Relaxed structures from a DFT study of CH3N(C)CH adsorbed on Co(0001)

They can include metastable forms and reference structures, such as a clean host or a free molecule. Learned potentials proposed many of the starting structures, and made any amorphous part.

A slab (C3Co64H4N, net moment 101.9 μB), relaxed in rev-vdW-DF2 with the first 32 atoms held:
72
Lattice="9.913 0 0 -4.9565 8.5849 0 0 0 22.5" pbc="T T F"
Co 0 1.431 6
Co 2.478 1.431 6
Co 4.957 1.431 6
Co 7.435 1.431 6
Co -1.239 3.577 6
Co 1.239 3.577 6
Co 3.717 3.577 6
Co 6.196 3.577 6
Co -2.478 5.723 6
Co 0 5.723 6
Co 2.478 5.723 6
Co 4.957 5.723 6
Co -3.717 7.87 6
Co -1.239 7.87 6
Co 1.239 7.87 6
Co 3.717 7.87 6
Co 1.239 0.715 8.001
Co 3.717 0.715 8.001
Co 6.196 0.715 8.001
Co 8.674 0.715 8.001
Co 0 2.862 8.001
Co 2.478 2.862 8.001
Co 4.957 2.862 8.001
Co 7.435 2.862 8.001
Co -1.239 5.008 8.001
Co 1.239 5.008 8.001
Co 3.717 5.008 8.001
Co 6.196 5.008 8.001
Co -2.478 7.154 8.001
Co 0 7.154 8.001
Co 2.478 7.154 8.001
Co 4.957 7.154 8.001
Co -0.003 1.426 10.035
Co 2.475 1.431 10.028
Co 7.433 1.427 10.03
Co -1.237 3.573 10.041
Co 1.241 3.576 10.03
Co 3.728 3.575 10.042
Co 6.2 3.574 10.042
Co -2.47 5.727 10.044
Co -0.006 5.71 10.018
Co 2.48 5.723 10.033
Co 4.963 5.723 10.037
Co -3.702 7.861 10.044
Co -1.238 7.866 10.032
Co 1.245 7.879 10.046
Co 3.726 7.867 10.035
Co 4.97 1.425 10.053
Co 1.203 0.726 11.962
Co 8.658 0.707 11.979
Co 3.675 0.792 12.008
Co 0.003 2.858 11.977
Co 2.451 2.896 11.96
Co 4.956 2.879 12.008
Co 7.45 2.863 11.969
Co -1.236 4.984 11.984
Co 1.243 5.012 11.972
Co 3.722 5.01 11.975
Co 6.2 5.01 11.973
Co 0.066 7.103 11.988
Co 2.489 7.152 11.974
Co 4.971 7.154 11.98
Co 6.227 0.705 12.077
Co -2.506 7.134 12.078
C -1.167 7.805 13.155
C 5.068 1.183 13.508
N 4.058 0.31 13.989
H 5.209 2.019 14.219
H 2.303 0.043 15.095
C 3.23 0.626 15.162
H 2.995 1.699 15.164
H 3.78 0.355 16.075

A slab (C3Co64H4N, net moment 101.9 μB), relaxed in rev-vdW-DF2 with the first 32 atoms held:
72
Lattice="9.913 0 0 -4.9565 8.5849 0 0 0 22.5" pbc="T T F"
Co 0 1.431 6
Co 2.478 1.431 6
Co 4.957 1.431 6
Co 7.435 1.431 6
Co -1.239 3.577 6
Co 1.239 3.577 6
Co 3.717 3.577 6
Co 6.196 3.577 6
Co -2.478 5.723 6
Co 0 5.723 6
Co 2.478 5.723 6
Co 4.957 5.723 6
Co -3.717 7.87 6
Co -1.239 7.87 6
Co 1.239 7.87 6
Co 3.717 7.87 6
Co 1.239 0.715 8.001
Co 3.717 0.715 8.001
Co 6.196 0.715 8.001
Co 8.674 0.715 8.001
Co 0 2.862 8.001
Co 2.478 2.862 8.001
Co 4.957 2.862 8.001
Co 7.435 2.862 8.001
Co -1.239 5.008 8.001
Co 1.239 5.008 8.001
Co 3.717 5.008 8.001
Co 6.196 5.008 8.001
Co -2.478 7.154 8.001
Co 0 7.154 8.001
Co 2.478 7.154 8.001
Co 4.957 7.154 8.001
Co 0.008 1.435 10.044
Co 2.473 1.417 10.017
Co 4.959 1.43 10.033
Co 7.442 1.43 10.037
Co -1.223 3.568 10.044
Co 1.241 3.574 10.033
Co 3.724 3.586 10.045
Co 6.205 3.575 10.035
Co -2.48 5.718 10.035
Co -0.002 5.723 10.029
Co 4.955 5.72 10.03
Co -3.715 7.866 10.041
Co -1.237 7.868 10.031
Co 1.25 7.867 10.042
Co 3.722 7.866 10.042
Co 2.492 5.717 10.054
Co 1.243 0.691 11.984
Co 3.722 0.719 11.972
Co 6.202 0.717 11.975
Co 8.679 0.717 11.973
Co 2.546 2.809 11.986
Co 4.968 2.859 11.974
Co 7.45 2.861 11.98
Co -1.274 5.018 11.963
Co 6.181 4.999 11.979
Co 1.199 5.085 12.011
Co -2.474 7.15 11.977
Co -0.026 7.187 11.961
Co 2.479 7.171 12.008
Co 4.972 7.155 11.969
Co -0.026 2.841 12.078
Co 3.75 4.997 12.076
C 1.314 3.509 13.155
C 2.595 5.47 13.51
N 1.588 4.595 13.993
H 2.739 6.304 14.224
H -0.152 4.312 15.117
C 0.771 4.902 15.176
H 0.529 5.973 15.185
H 1.334 4.631 16.081

A slab (C3Co64H4N, net moment 101.8 μB), relaxed in rev-vdW-DF2 with the first 32 atoms held:
72
Lattice="9.913 0 0 -4.9565 8.5849 0 0 0 22.5" pbc="T T F"
Co 0 1.431 6
Co 2.478 1.431 6
Co 4.957 1.431 6
Co 7.435 1.431 6
Co -1.239 3.577 6
Co 1.239 3.577 6
Co 3.717 3.577 6
Co 6.196 3.577 6
Co -2.478 5.723 6
Co 0 5.723 6
Co 2.478 5.723 6
Co 4.957 5.723 6
Co -3.717 7.87 6
Co -1.239 7.87 6
Co 1.239 7.87 6
Co 3.717 7.87 6
Co 1.239 0.715 8.001
Co 3.717 0.715 8.001
Co 6.196 0.715 8.001
Co 8.674 0.715 8.001
Co 0 2.862 8.001
Co 2.478 2.862 8.001
Co 4.957 2.862 8.001
Co 7.435 2.862 8.001
Co -1.239 5.008 8.001
Co 1.239 5.008 8.001
Co 3.717 5.008 8.001
Co 6.196 5.008 8.001
Co -2.478 7.154 8.001
Co 0 7.154 8.001
Co 2.478 7.154 8.001
Co 4.957 7.154 8.001
Co 0.012 1.43 10.024
Co 2.474 1.411 9.997
Co 4.96 1.429 10.03
Co 7.444 1.425 10.031
Co -1.225 3.57 10.047
Co 3.729 3.582 10.037
Co 6.205 3.579 10.029
Co -0.001 5.721 10.032
Co 4.957 5.719 10.031
Co -3.717 7.86 10.041
Co -1.238 7.868 10.032
Co 1.245 7.866 10.024
Co 3.727 7.869 10.036
Co 1.238 3.564 10.057
Co -2.472 5.718 10.05
Co 2.489 5.718 10.052
Co 1.244 0.731 11.965
Co 3.717 0.724 11.967
Co 6.202 0.714 11.967
Co 8.69 0.736 11.972
Co 2.529 2.822 11.99
Co 7.424 2.85 11.962
Co 4.983 2.852 11.978
Co -1.254 5.011 12.01
Co 6.192 5.005 11.977
Co 1.196 5.088 12.024
Co 4.948 7.147 11.981
Co -2.482 7.159 11.98
Co -0.012 7.198 11.958
Co 2.491 7.191 11.967
Co -0.014 2.855 12.072
Co 3.738 5.004 12.1
C 2.501 4.186 13.211
C 0.155 4.041 13.536
N 1.409 4.498 14.015
H -0.641 4.312 14.254
H 2.506 5.87 15.149
C 1.53 5.37 15.192
H 0.726 6.118 15.175
H 1.461 4.758 16.103

A slab (C3Co64H4N, net moment 102 μB), relaxed in rev-vdW-DF2 with the first 32 atoms held:
72
Lattice="9.913 0 0 -4.9565 8.5849 0 0 0 22.5" pbc="T T F"
Co 0 1.431 6
Co 2.478 1.431 6
Co 4.957 1.431 6
Co 7.435 1.431 6
Co -1.239 3.577 6
Co 1.239 3.577 6
Co 3.717 3.577 6
Co 6.196 3.577 6
Co -2.478 5.723 6
Co 0 5.723 6
Co 2.478 5.723 6
Co 4.957 5.723 6
Co -3.717 7.87 6
Co -1.239 7.87 6
Co 1.239 7.87 6
Co 3.717 7.87 6
Co 1.239 0.715 8.001
Co 3.717 0.715 8.001
Co 6.196 0.715 8.001
Co 8.674 0.715 8.001
Co 0 2.862 8.001
Co 2.478 2.862 8.001
Co 4.957 2.862 8.001
Co 7.435 2.862 8.001
Co -1.239 5.008 8.001
Co 1.239 5.008 8.001
Co 3.717 5.008 8.001
Co 6.196 5.008 8.001
Co -2.478 7.154 8.001
Co 0 7.154 8.001
Co 2.478 7.154 8.001
Co 4.957 7.154 8.001
Co 0.006 1.442 10.045
Co 2.487 1.427 10.034
Co 4.952 1.423 10.043
Co 7.438 1.429 10.035
Co -1.228 3.574 10.03
Co 3.731 3.577 10.028
Co 6.208 3.575 10.035
Co -2.471 5.72 10.043
Co 0.004 5.721 10.043
Co 2.477 5.72 10.043
Co 4.965 5.723 10.029
Co -3.701 7.857 10.016
Co -1.235 7.873 10.047
Co 1.245 7.869 10.037
Co 3.726 7.87 10.033
Co 1.235 3.573 10.054
Co 1.181 0.661 11.989
Co 6.189 0.714 11.978
Co 8.671 0.715 11.977
Co 2.528 2.942 12.007
Co 4.999 2.87 11.964
Co 7.457 2.854 11.978
Co -1.25 5.01 11.969
Co 1.244 5.024 12.012
Co 3.751 5.043 11.958
Co 6.199 5.005 11.978
Co -2.474 7.131 11.986
Co 0.004 7.155 11.974
Co 2.48 7.156 11.976
Co 4.96 7.159 11.97
Co 3.754 0.697 12.08
Co -0.027 2.851 12.073
C 2.409 1.371 13.154
C 1.12 3.324 13.513
N 2.132 2.453 13.993
H 0.965 4.15 14.232
H 3.881 2.184 15.105
C 2.954 2.765 15.17
H 3.187 3.838 15.179
H 2.4 2.49 16.08
